Relaxed structures: Fm-3m TaN(100) on R-3m RbHoS2(10-14)

12 cells of TaN(100) on 3 of RbHoS2(10-14), with [011] along [20-2-1]; the film is strained by −2.8% and −4.3% in the plane and +2.0% along its normal. The learned potential PET-MAD placed the film on the substrate, for up to three pairs of terminations. DFT then relaxed up to 6 Å on each side of the interface, with the rest of the substrate held and the rest of the film rigid, and the same atoms of each slab alone.

The strained slab of Fm-3m TaN(100) alone (72 N and 72 Ta atoms), relaxed in r2SCAN+rVV10:
144
Lattice="0 8.9111 0 -12.0674 0 0 0 0 25.6" pbc="T T F"
N -11.792 4.485 6.054
N -8.747 4.476 6.088
N -5.794 1.566 6.335
N -5.75 7.449 6.328
N -11.755 1.476 6.406
N -2.702 1.526 6.359
N -2.778 4.49 6.45
N -11.774 7.495 6.364
N -8.778 7.501 6.394
N -2.711 7.46 6.364
N -8.78 1.478 6.473
N -5.702 4.49 6.494
Ta -1.168 3.038 6.614
Ta -10.278 3.065 6.609
Ta -10.282 5.92 6.588
Ta -7.312 5.949 6.587
Ta -1.171 5.946 6.608
Ta -10.279 0.005 6.784
Ta -7.184 0.038 6.782
Ta -1.263 0.025 6.798
Ta -4.254 0.056 6.762
Ta -4.243 2.934 6.774
Ta -4.23 6.042 6.779
Ta -7.322 3.043 6.858
Ta -5.739 1.493 8.745
Ta -2.574 1.64 8.791
Ta -11.748 1.683 8.85
Ta -8.887 1.662 8.83
Ta -2.539 4.5 8.84
Ta -5.877 4.588 8.827
Ta -5.857 7.373 8.782
Ta -2.596 7.355 8.79
N -10.282 0.028 8.869
N -4.169 0.005 8.855
N -1.109 0.046 8.939
N -7.367 0.062 8.917
N -4.241 3.072 8.876
N -4.204 5.928 8.903
Ta -11.74 7.331 8.855
Ta -8.774 7.323 8.852
Ta -11.732 4.504 8.951
Ta -8.824 4.529 8.968
N -7.25 2.997 9.133
N -10.289 3.077 9.625
N -1.145 3.062 9.61
N -1.142 5.948 9.603
N -10.29 5.952 9.627
N -7.292 5.962 9.588
N -5.708 1.497 10.93
N -8.73 1.484 11.015
N -2.759 1.495 10.962
N -5.683 4.469 11.007
N -2.804 4.5 11.046
N -5.696 7.511 10.953
N -2.754 7.501 10.971
N -8.759 7.557 11.029
N -11.759 1.453 11.069
N -11.761 7.55 11.075
N -8.708 4.464 11.173
N -11.767 4.504 11.455
Ta -7.222 0.04 11.636
Ta -4.226 0.044 11.631
Ta -1.222 0.045 11.647
Ta -7.207 2.996 11.622
Ta -4.226 3.001 11.642
Ta -4.24 5.99 11.637
Ta -10.248 0.051 11.698
Ta -10.242 2.993 11.744
Ta -1.236 3 11.712
Ta -10.246 6.012 11.736
Ta -7.227 5.991 11.689
Ta -1.241 6.001 11.712
Ta -11.793 1.525 13.93
Ta -8.776 1.525 13.93
Ta -5.759 1.525 13.93
Ta -2.742 1.525 13.93
Ta -11.793 4.495 13.93
Ta -8.776 4.495 13.93
Ta -5.759 4.495 13.93
Ta -2.742 4.495 13.93
Ta -11.793 7.466 13.93
Ta -8.776 7.466 13.93
Ta -5.759 7.466 13.93
Ta -2.742 7.466 13.93
N -10.284 0.042 14.315
N -7.267 0.042 14.315
N -4.25 0.042 14.315
N -1.233 0.042 14.315
N -10.284 3.012 14.315
N -7.267 3.012 14.315
N -4.25 3.012 14.315
N -1.233 3.012 14.315
N -10.284 5.982 14.315
N -7.267 5.982 14.315
N -4.25 5.982 14.315
N -1.233 5.982 14.315
N -11.79 1.526 16.26
N -8.773 1.526 16.26
N -5.756 1.526 16.26
N -2.739 1.526 16.26
N -11.79 4.497 16.26
N -8.773 4.497 16.26
N -5.756 4.497 16.26
N -2.739 4.497 16.26
N -11.79 7.467 16.26
N -8.773 7.467 16.26
N -5.756 7.467 16.26
N -2.739 7.467 16.26
Ta -10.281 0.04 16.531
Ta -7.265 0.04 16.531
Ta -4.248 0.04 16.531
Ta -1.231 0.04 16.531
Ta -10.281 3.01 16.531
Ta -7.265 3.01 16.531
Ta -4.248 3.01 16.531
Ta -1.231 3.01 16.531
Ta -10.281 5.98 16.531
Ta -7.265 5.98 16.531
Ta -4.248 5.98 16.531
Ta -1.231 5.98 16.531
Ta -11.794 1.52 18.488
Ta -8.777 1.52 18.488
Ta -5.76 1.52 18.488
Ta -2.743 1.52 18.488
Ta -11.794 4.49 18.488
Ta -8.777 4.49 18.488
Ta -5.76 4.49 18.488
Ta -2.743 4.49 18.488
Ta -11.794 7.46 18.488
Ta -8.777 7.46 18.488
Ta -5.76 7.46 18.488
Ta -2.743 7.46 18.488
N -10.285 0.036 18.873
N -7.268 0.036 18.873
N -4.251 0.036 18.873
N -1.234 0.036 18.873
N -10.285 3.007 18.873
N -7.268 3.007 18.873
N -4.251 3.007 18.873
N -1.234 3.007 18.873
N -10.285 5.977 18.873
N -7.268 5.977 18.873
N -4.251 5.977 18.873
N -1.234 5.977 18.873
